Relaxed crystal structures

ScPS (Pnma), relaxed in r2SCAN:
{"group": "Pnma", "cell": {"a": 16.091, "b": 3.517, "c": 3.567}, "sites": [["Sc", "4c", 0.1403, 0.25, 0.7229], ["P", "4c", 0.0017, 0.25, 0.2092], ["S", "4c", 0.3124, 0.25, 0.7265]]}

ScPSe (Pnma), relaxed in r2SCAN:
{"group": "Pnma", "cell": {"a": 16.8, "b": 3.598, "c": 3.655}, "sites": [["Sc", "4c", 0.1319, 0.25, 0.7228], ["P", "4c", 0.0025, 0.25, 0.2006], ["Se", "4c", 0.3139, 0.25, 0.726]]}

KPtP (Pnma), relaxed in PBEsol:
{"group": "Pnma", "cell": {"a": 12.481, "b": 4.607, "c": 4.604}, "sites": [["K", "4c", 0.3025, 0.25, 0.843], ["Pt", "4c", -0.0089, 0.25, 0.173], ["P", "4c", 0.0477, 0.25, 0.6701]]}

KNiP (P4/nmm), relaxed in r2SCAN:
{"group": "P4/nmm", "origin": 2, "cell": {"a": 3.892, "c": 10.349}, "sites": [["K", "2c", 0.25, 0.25, 0.2778], ["Ni", "2a", 0.75, 0.25, 0], ["P", "2c", 0.25, 0.25, 0.8959]]}

NaNiP (P4/nmm), relaxed in r2SCAN:
{"group": "P4/nmm", "origin": 2, "cell": {"a": 3.908, "c": 6.358}, "sites": [["Na", "2c", 0.25, 0.25, 0.3491], ["Ni", "2a", 0.75, 0.25, 0], ["P", "2c", 0.25, 0.25, 0.8238]]}

AlPS (Pnma), relaxed in r2SCAN:
{"group": "Pnma", "cell": {"a": 14.147, "b": 3.494, "c": 5.216}, "sites": [["Al", "4c", 0.1731, 0.25, 0.3623], ["P", "4c", 0.0335, 0.25, 0.612], ["S", "4c", 0.3145, 0.25, 0.5854]]}

GdPSe (Pnma), relaxed in r2SCAN:
{"group": "Pnma", "cell": {"a": 17.484, "b": 3.801, "c": 3.949}, "sites": [["Gd", "4c", 0.1351, 0.25, 0.7151], ["P", "4c", 0.0039, 0.25, 0.1781], ["Se", "4c", 0.3133, 0.25, 0.718]]}

AuPS (Pnma), relaxed in r2SCAN:
{"group": "Pnma", "cell": {"a": 13.1, "b": 3.519, "c": 5.627}, "sites": [["Au", "4c", 0.0955, 0.25, 0.4372], ["P", "4c", 0.0521, 0.25, 0.0465], ["S", "4c", 0.1711, 0.25, 0.8167]]}

CuPS (Pnma), relaxed in r2SCAN:
{"group": "Pnma", "cell": {"a": 10.931, "b": 3.529, "c": 5.623}, "sites": [["Cu", "4c", 0.1732, 0.25, 0.3767], ["P", "4c", 0.061, 0.25, 0.0525], ["S", "4c", 0.1918, 0.25, 0.7773]]}

AuPS (Pnma), relaxed in r2SCAN:
{"group": "Pnma", "cell": {"a": 7.785, "b": 3.516, "c": 9.911}, "sites": [["Au", "4c", 0.0622, 0.25, 0.269], ["P", "4c", -0.0535, 0.25, 0.0604], ["S", "4c", 0.1904, 0.25, 0.4824]]}

HfPSe (P4/nmm), relaxed in r2SCAN:
{"group": "P4/nmm", "origin": 2, "cell": {"a": 3.56, "c": 9.509}, "sites": [["Hf", "2c", 0.25, 0.25, 0.2042], ["P", "2a", 0.75, 0.25, 0], ["Se", "2c", 0.25, 0.25, 0.6672]]}

ScPSe (Pnma), relaxed in PBEsol:
{"group": "Pnma", "cell": {"a": 16.369, "b": 3.571, "c": 3.603}, "sites": [["Sc", "4c", 0.1317, 0.25, 0.724], ["P", "4c", 0.0017, 0.25, 0.2109], ["Se", "4c", 0.3121, 0.25, 0.7265]]}
